Relaxed crystal structures

Bi (P6/mmm), relaxed in r2SCAN:
{"group": "P6/mmm", "cell": {"a": 3.422, "c": 3.268}, "sites": [["Bi", "1a", 0, 0, 0]]}

Hf3Be2B4 (C2/m), relaxed in r2SCAN:
{"group": "C2/m", "cell": {"a": 8.945, "b": 3.271, "c": 6.67, "beta": 98.56}, "sites": [["Hf", "2a", 0, 0, 0], ["Hf", "4i", 0.3355, 0, 0.3314], ["Be", "4i", 0.3883, 0, 0.7224], ["B", "4i", 0.053, 0, 0.3965], ["B", "4i", 0.2763, 0, 0.9505]]}
